Relaxed surfaces of Ga3AlN4 (Pm)

Miller indices refer to the conventional cell with roughly a = 5.1 Å, b = 3.2 Å, c = 5.5 Å, beta = 90.0°. A slab's termination, or an adsorbate's site, needn't be the most stable one. Unless it was free, the lattice is the bulk crystal's, which may come from another functional.

A (001) slab (3 Al, 9 Ga and 12 N atoms), relaxed in r2SCAN+rVV10 with the first 8 atoms held:
24
Lattice="3.1575 0 0 0 5.1299 0 0 0 28.5101" pbc="T T F"
N 0 0.62 12.437
Ga 0 2.568 12.437
N 1.579 3.18 13.39
Ga 1.579 5.128 13.36
N 1.579 0.677 15.176
Al 1.579 2.569 15.176
N 0 3.168 16.044
Ga 0 5.127 16.074
N 0 0.617 6.95
Ga 0 2.403 7.243
Ga 1.579 0.019 7.783
N 1.579 3.206 7.922
N 1.579 0.682 9.695
Al 1.579 2.566 9.752
Ga 0 0.019 10.586
N 0 3.181 10.577
N 0 0.623 17.911
Ga 0 2.577 17.917
Ga 1.579 5.108 18.795
N 1.579 3.172 18.852
N 1.579 0.708 20.673
Al 1.579 2.601 20.72
Ga 0 4.992 21.294
N 0 3.194 21.444

A (011) slab (4 Al, 12 Ga and 16 N atoms), relaxed in r2SCAN+rVV10 with the first 16 atoms held:
32
Lattice="5.1299 0 0 -0.0036 6.313 0 0 0 23.0758" pbc="T T F"
N 3.18 1.621 9.744
Ga 5.128 1.595 9.729
N 3.168 4.708 9.704
Ga 5.127 4.734 9.719
N 0.62 0.006 10.634
Ga 2.568 0.006 10.634
N 0.677 3.168 10.637
Al 2.569 3.168 10.637
N 3.168 3.129 12.438
N 3.18 0.042 12.478
Ga 5.128 0.015 12.463
Ga 5.127 3.155 12.453
N 0.677 1.588 13.372
Al 2.569 1.588 13.372
N 0.617 4.74 13.369
Ga 2.564 4.739 13.368
N 3.202 3.204 7.028
N 3.201 6.286 7.052
Ga 4.996 3.176 7.207
Ga 4.996 6.312 7.218
N 0.668 1.59 7.848
Ga 2.611 1.593 7.805
Al 2.605 4.739 7.831
N 0.715 4.743 7.854
N 3.204 1.559 15.194
Ga 0.038 1.573 15.282
Ga 0.038 4.751 15.301
N 3.217 4.766 15.265
Al 2.443 0.012 15.849
Ga 2.417 3.158 15.872
N 0.698 0.011 16.092
N 0.624 3.158 16.118

A (010) slab (4 Al, 12 Ga and 16 N atoms), relaxed in r2SCAN+rVV10 with the first 16 atoms held:
32
Lattice="5.1299 0 0 -0.0036 5.4666 0 0 0 24.9912" pbc="T T F"
Ga 0 0.001 10.127
N 0.62 1.83 10.127
Ga 2.568 1.83 10.127
N 3.168 5.437 10.127
Ga -0.002 2.754 11.706
N 3.18 2.784 11.706
N 0.677 4.57 11.706
Al 2.569 4.57 11.706
Ga 0 0.001 13.285
N 0.62 1.83 13.285
Ga 2.568 1.83 13.285
N 3.168 5.437 13.285
Ga -0.002 2.754 14.864
N 3.18 2.784 14.864
N 0.677 4.57 14.864
Al 2.569 4.57 14.864
N 0.648 1.86 6.922
N 3.213 5.462 7.026
Ga 5.031 0.182 7.159
Ga 2.457 1.674 7.159
Ga 0.012 2.763 8.489
N 3.198 2.791 8.533
N 0.694 4.566 8.528
Al 2.582 4.561 8.517
N 3.181 5.444 16.447
Ga 0.015 0.011 16.495
N 0.635 1.828 16.469
Ga 2.581 1.822 16.494
Al 2.465 4.395 17.808
Ga 5.027 2.929 17.853
N 3.212 2.775 18.031
N 0.705 4.581 18.038

A (013) slab (7 Al, 21 Ga and 28 N atoms), relaxed in r2SCAN+rVV10 with the first 24 atoms held:
56
Lattice="5.1299 0 0 -0.0036 10.9367 0 0 0 23.4783" pbc="T T F"
N 3.168 5.453 10.126
N 3.18 0.024 10.195
Ga 5.128 0.009 10.169
N 0.677 3.652 10.164
Al 2.569 3.652 10.164
Ga 5.127 5.468 10.152
N 0.617 9.117 10.159
Ga 2.564 9.117 10.159
N 0.677 0.917 11.742
Al 2.569 0.917 11.743
N 3.168 2.718 11.705
Ga 5.127 2.733 11.731
N 0.617 6.382 11.737
Ga 2.564 6.382 11.737
Ga 5.125 8.211 11.748
N 3.177 8.226 11.774
N 0.617 3.647 13.315
Ga 2.564 3.647 13.315
Ga 5.125 5.476 13.326
N 0.674 9.119 13.321
Al 2.566 9.119 13.321
N 3.164 10.92 13.283
Ga 5.123 10.935 13.309
N 3.177 5.491 13.352
N 0.644 3.634 6.953
N 3.212 5.517 7.037
N 0.706 9.096 6.992
N 3.214 10.886 7.021
Ga 2.451 3.839 7.196
Ga 5.025 5.312 7.185
Al 2.468 9.264 7.218
Ga 5.03 10.747 7.184
Ga 2.583 0.926 8.534
Ga 0.012 2.738 8.53
Al 2.583 6.393 8.548
Ga 0.011 8.19 8.524
N 3.184 8.173 8.545
N 0.639 0.923 8.558
N 3.195 2.759 8.601
N 0.691 6.386 8.565
N 0.63 0.911 14.923
Ga 2.574 0.913 14.94
N 3.191 2.741 14.948
N 0.691 6.393 14.914
Al 2.584 6.399 14.937
Ga 0.005 8.192 14.939
N 3.181 8.186 14.865
Ga 0.011 2.731 14.965
Al 2.465 3.831 16.264
Ga 5.03 5.298 16.28
Ga 2.445 9.265 16.284
Ga 5.012 10.755 16.31
N 3.211 5.457 16.401
N 3.204 0.005 16.508
N 0.705 3.646 16.495
N 0.635 9.077 16.52

A (001) slab (4 Al, 12 Ga and 16 N atoms), relaxed in r2SCAN+rVV10 with the first 12 atoms held:
32
Lattice="3.1575 0 0 0 5.1299 0 0 0 33.9767" pbc="T T F"
N 1.579 3.18 13.39
Ga 1.579 5.128 13.36
N 1.579 0.677 15.176
Al 1.579 2.569 15.176
N 0 3.168 16.044
Ga 0 5.127 16.074
N 0 0.617 17.903
Ga 0 2.564 17.903
Ga 1.579 5.125 18.826
N 1.579 3.177 18.856
N 1.579 0.674 20.643
Al 1.579 2.566 20.643
N 0 0.61 6.954
Ga 0 2.395 7.25
Ga 1.579 0.012 7.787
N 1.579 3.199 7.929
N 1.579 0.675 9.699
Al 1.579 2.56 9.76
Ga 0 0.012 10.588
N 0 3.174 10.585
N 0 0.617 12.436
Ga 0 2.561 12.448
N 0 3.163 21.505
Ga 0 5.117 21.532
N 0 0.615 23.371
Ga 0 2.569 23.379
N 1.579 3.165 24.312
Ga 1.579 5.1 24.255
N 1.579 0.7 26.133
Al 1.579 2.593 26.181
Ga 0 4.985 26.754
N 0 3.186 26.904
